Relaxed structures: Fm-3m SrO(100) on Fd-3m MgIn2S4(100)

4 cells of SrO(100) on 1 of MgIn2S4(100), with [01-1] along [011]; the film is strained by +4.5% and +4.5% in the plane and −2.1% along its normal. The learned potential PET-MAD placed the film on the substrate, for up to three pairs of terminations. DFT then relaxed up to 6 Å on each side of the interface, with the rest of the substrate held and the rest of the film rigid, and the same atoms of each slab alone.

The strained slab of Fm-3m SrO(100) alone (28 O and 28 Sr atoms), relaxed in r2SCAN+rVV10:
56
Lattice="7.6116 0 0 0 7.6116 0 0 0 28.8" pbc="T T F"
Sr 0.352 1.831 6.881
Sr 4.16 1.83 6.881
O 2.24 3.716 6.928
O 6.049 3.716 6.928
Sr 0.359 5.634 6.881
Sr 4.163 5.638 6.881
O 2.244 7.519 6.928
O 6.047 7.524 6.928
O 0.349 1.824 9.336
O 4.155 1.826 9.336
O 0.35 5.631 9.336
O 4.157 5.63 9.336
Sr 2.255 3.729 9.361
Sr 6.06 3.729 9.361
Sr 2.254 7.535 9.36
Sr 6.061 7.535 9.361
Sr 0.351 1.825 11.88
Sr 4.157 1.825 11.88
O 2.254 3.728 11.88
O 6.06 3.728 11.88
Sr 0.351 5.631 11.88
Sr 4.157 5.631 11.88
O 2.254 7.534 11.88
O 6.06 7.534 11.88
O 0.351 1.825 14.402
O 4.157 1.825 14.402
Sr 2.254 3.728 14.402
Sr 6.06 3.728 14.402
O 0.351 5.631 14.402
O 4.157 5.631 14.402
Sr 2.254 7.534 14.402
Sr 6.06 7.534 14.402
Sr 0.351 1.825 16.923
Sr 4.157 1.825 16.923
O 2.254 3.728 16.923
O 6.06 3.728 16.923
Sr 0.351 5.631 16.923
Sr 4.157 5.631 16.923
O 2.254 7.534 16.923
O 6.06 7.534 16.923
O 0.345 1.824 19.459
O 4.151 1.824 19.459
Sr 2.257 3.732 19.451
Sr 6.063 3.732 19.451
O 0.345 5.629 19.459
O 4.151 5.629 19.459
Sr 2.257 7.538 19.451
Sr 6.063 7.538 19.451
Sr 0.349 1.826 21.932
Sr 4.155 1.826 21.932
O 2.251 3.719 21.883
O 6.057 3.719 21.883
Sr 0.349 5.632 21.932
Sr 4.155 5.632 21.932
O 2.251 7.525 21.883
O 6.057 7.525 21.883
